Relaxed point defects in Ca3Al2Ge3O12 (Ia-3d)

Each is one defect in a periodic cell, named by the atoms that it adds and removes. Nearby atoms may have rearranged, and its site needn't be the most stable one. Unless it was free, the lattice is the bulk crystal's, which may come from another functional.

One interstitial Mg atom (Al8Ca12Ge12MgO48, charge +2), relaxed in r2SCAN:
81
Lattice="6.0583 -6.0583 -6.0583 -6.0583 6.0583 -6.0583 6.0583 6.0583 -6.0583" pbc="T T T"
O 7.349 3.652 -15.607
Ge 4.53 6.077 -15.149
O 3.401 7.313 -14.568
O 5.654 5.506 -13.89
Ca 6.352 3.33 -13.642
O 8.526 2.642 -13.396
O 2.427 9.503 -13.392
O 3.584 3.303 -13.321
O 1.803 5.64 -12.749
O 0.548 1.77 -12.521
Ge 9.091 1.518 -12.134
Ge 3.037 4.536 -12.114
Ca 3.029 7.58 -12.136
O 5.466 1.843 -11.855
Ca 2.723 1.522 -11.822
O 6.666 4.332 -11.68
O 0.579 7.83 -11.716
O 7.819 0.408 -11.577
O 1.723 -0.441 -11.51
O 4.284 5.655 -11.538
O 2.404 3.487 -10.826
Ca -0.041 3.004 -10.611
Ge 6.028 3.051 -10.628
Ge 0.003 9.078 -10.598
O 5.648 -0.543 -10.356
O 0.439 5.449 -10.394
O -0.407 0.59 -10.342
O 9.475 -1.247 -9.653
O 2.611 7.33 -9.69
O 3.414 1.276 -9.648
O 7.261 2.41 -9.525
O 4.784 3.629 -9.506
Ca -1.524 5.762 -9.394
O -1.204 8.529 -9.366
Ca 1.503 0.038 -9.065
Ge 4.538 0.014 -9.085
Ca 7.562 0.005 -9.098
Al 9.035 2.995 -9.11
Al 3.008 3.08 -9.055
Ge 1.489 6.086 -9.111
Ca 4.536 6.074 -9.088
O 7.302 -2.467 -8.699
O 1.236 2.455 -8.698
O -1.279 3.588 -8.704
O 3.418 -1.238 -8.517
O 2.592 4.854 -8.471
O -3.306 7.259 -8.533
O 0.261 6.648 -7.905
O 5.666 0.594 -7.848
O 6.46 5.477 -7.832
Ge 6.036 -3.029 -7.587
Ge -0.018 3.024 -7.58
Ca 6.04 3.027 -7.583
Mg -1.528 7.581 -7.584
O 3.608 2.655 -7.316
O 1.775 0.404 -6.651
O 4.269 6.448 -6.655
O -1.846 5.795 -6.65
O 5.466 -1.778 -6.465
O -0.596 1.786 -6.452
O 0.54 4.294 -6.469
Ca 3.052 -1.507 -6.1
Al 6.089 -0.004 -6.107
Ge 3.027 1.525 -6.081
Ge -3.053 4.566 -6.09
Ca 3.019 4.552 -6.066
Al 6.01 6.025 -6.058
Al 0.001 0.044 -6.029
Al 0.024 6.031 -6.034
O 5.426 4.253 -5.644
O 4.286 0.402 -5.51
O -2.413 3.463 -4.856
O 3.6 -3.421 -4.823
O 2.464 2.638 -4.815
Ca -0.007 3.037 -4.553
O 0.415 0.63 -4.257
O 2.57 -1.292 -3.655
Al -2.997 3.048 -3.082
Al 2.983 3.072 -3.076
Ge 1.519 -0.006 -3.023
O -1.258 2.448 -2.658

One interstitial Mg atom (Al8Ca12Ge12MgO48), loosely relaxed in r2SCAN:
81
Lattice="6.0583 -6.0583 -6.0583 -6.0583 6.0583 -6.0583 6.0583 6.0583 -6.0583" pbc="T T T"
O 5.652 6.46 -16.399
Mg 4.977 4.741 -15.719
O 7.305 3.624 -15.53
O 3.286 7.394 -14.51
O 5.591 5.513 -13.944
Ca 6.122 2.917 -13.594
O 3.648 3.39 -13.437
O 2.401 9.546 -13.352
O 8.538 2.613 -13.346
O 1.792 5.598 -12.745
O 0.567 1.769 -12.468
Ge 3.073 4.519 -12.189
Ca 3.04 1.521 -12.127
Ge 9.124 1.482 -12.084
Al 6.063 6.029 -12.104
Ca 3.045 7.556 -12.125
O 6.645 4.258 -11.768
O 0.686 7.738 -11.832
O 5.468 1.763 -11.713
O 7.816 0.407 -11.573
O 1.795 -0.374 -11.513
O 4.286 5.64 -11.543
O 2.496 3.428 -10.904
Ge 0.168 8.89 -10.656
Ge 6.056 3.033 -10.619
Ca 0.07 3.105 -10.584
O 5.692 -0.624 -10.365
O 0.411 5.479 -10.364
O 9.211 -1.422 -9.828
O 3.496 1.253 -9.684
O 2.582 7.335 -9.696
O 7.3 2.481 -9.5
O 4.833 3.652 -9.492
O -1.178 8.602 -9.514
Al 3.05 -3.033 -9.072
Ca 1.613 0.043 -9.098
Ge 4.599 -0.02 -9.114
Ca 7.664 -0.032 -9.123
Al 3.099 3.061 -9.11
Ge 1.521 6.04 -9.095
Ca -1.525 6.076 -9.11
Ca 4.538 6.072 -9.092
O 7.228 -2.514 -8.662
Ge -1.019 1.065 -8.686
O 1.395 2.551 -8.709
O -1.294 3.814 -8.672
O 3.46 -1.258 -8.511
O 2.677 4.842 -8.513
O -3.431 7.292 -8.498
O 5.7 0.558 -7.86
O 0.383 6.634 -7.863
O 6.45 5.468 -7.818
Ge -0.024 2.967 -7.65
Ca 6.058 3.026 -7.597
Ge 6.002 -3.082 -7.548
O 3.679 2.629 -7.31
O 1.785 0.354 -6.701
O -1.779 5.69 -6.631
O 4.29 6.395 -6.621
O 0.557 4.241 -6.507
O 5.44 -1.808 -6.447
O -0.592 1.777 -6.322
Ca 3.041 -1.534 -6.05
Al 6.085 -0.071 -6.122
Ge 3.044 1.473 -6.115
Ca 2.924 4.493 -6.064
Al 0 6.022 -6.075
Al -6.035 6.054 -6.061
Ge -3.017 4.564 -6.048
O 5.539 4.192 -5.563
O 4.321 0.395 -5.499
O 3.658 -3.448 -4.777
O 2.369 2.479 -4.843
O -2.466 3.425 -4.802
Ca -0.011 3.042 -4.546
O 0.377 0.538 -4.271
O 2.607 -1.231 -3.661
Al 2.884 2.993 -3.076
Al 2.981 -2.953 -3.015
Ge 1.498 -0.007 -3.026
O -1.282 2.388 -2.627

One interstitial Mg atom (Al8Ca12Ge12MgO48, charge +1, atomic moments summing to 0.8 μB), loosely relaxed in r2SCAN:
81
Lattice="6.0583 -6.0583 -6.0583 -6.0583 6.0583 -6.0583 6.0583 6.0583 -6.0583" pbc="T T T"
Mg 4.991 4.726 -15.721
O 7.316 3.617 -15.533
Ge 5.004 7.076 -14.711
O 3.291 7.401 -14.497
O 5.615 5.518 -13.949
Ca 6.135 2.893 -13.593
O 3.651 3.397 -13.432
O 2.404 9.545 -13.359
O 8.544 2.607 -13.349
O 1.788 5.597 -12.737
O 0.573 1.773 -12.476
Ge 3.073 4.522 -12.183
Al 6.06 0.005 -12.101
Ca 3.043 1.519 -12.135
Ge 9.127 1.49 -12.076
Al 6.089 6.002 -12.108
Ca 3.011 7.555 -12.118
O 6.648 4.246 -11.766
O 0.678 7.741 -11.838
O 5.452 1.767 -11.705
O 7.82 0.43 -11.55
O 4.297 5.663 -11.573
O 1.798 -0.376 -11.513
O 2.49 3.429 -10.897
Ge 0.174 8.891 -10.657
Ge 6.047 3.032 -10.612
Ca 0.07 3.11 -10.621
O 5.681 -0.618 -10.358
O 0.395 5.476 -10.359
O -0.407 0.448 -10.3
O 9.226 -1.406 -9.806
O 3.476 1.252 -9.674
O 2.582 7.322 -9.699
O 7.289 2.478 -9.491
O 4.818 3.653 -9.494
O -1.17 8.605 -9.515
Al 3.057 -3.043 -9.072
Ca 1.63 0.001 -9.104
Ge 4.593 -0.015 -9.105
Ca 7.65 -0.04 -9.118
Al 3.082 3.044 -9.111
Al 9.01 3.1 -9.08
Ge 1.513 6.038 -9.097
Ca -1.527 6.077 -9.112
Ca 4.526 6.052 -9.09
O 7.219 -2.513 -8.68
O 1.317 2.497 -8.703
O -1.246 3.698 -8.68
O 3.469 -1.27 -8.515
O 2.637 4.811 -8.506
O -3.432 7.299 -8.507
O 5.691 0.57 -7.855
O 0.381 6.623 -7.855
O 6.448 5.477 -7.834
Ge 6 -3.083 -7.561
Ca 6.042 3.033 -7.594
Ge 0.061 3.119 -7.598
O 3.644 2.635 -7.314
O 1.787 0.347 -6.696
O -1.764 5.665 -6.648
O 4.299 6.402 -6.604
O 5.437 -1.808 -6.462
O -0.579 1.784 -6.522
O 0.611 4.298 -6.428
Ca 3.051 -1.537 -6.057
Al 6.075 -0.07 -6.124
Ge 3.04 1.474 -6.108
Al -6.025 6.065 -6.071
Ca 2.961 4.511 -6.036
Ge -3.015 4.559 -6.05
O 4.317 0.399 -5.494
O 5.548 4.217 -5.548
O 3.655 -3.441 -4.765
O 2.365 2.491 -4.844
O -2.452 3.406 -4.815
Ca -0.025 3.015 -4.547
O 0.371 0.553 -4.297
O 2.619 -1.228 -3.648
Al 2.88 3.003 -3.072
Ge 1.496 0.004 -3.04
O -1.28 2.37 -2.637
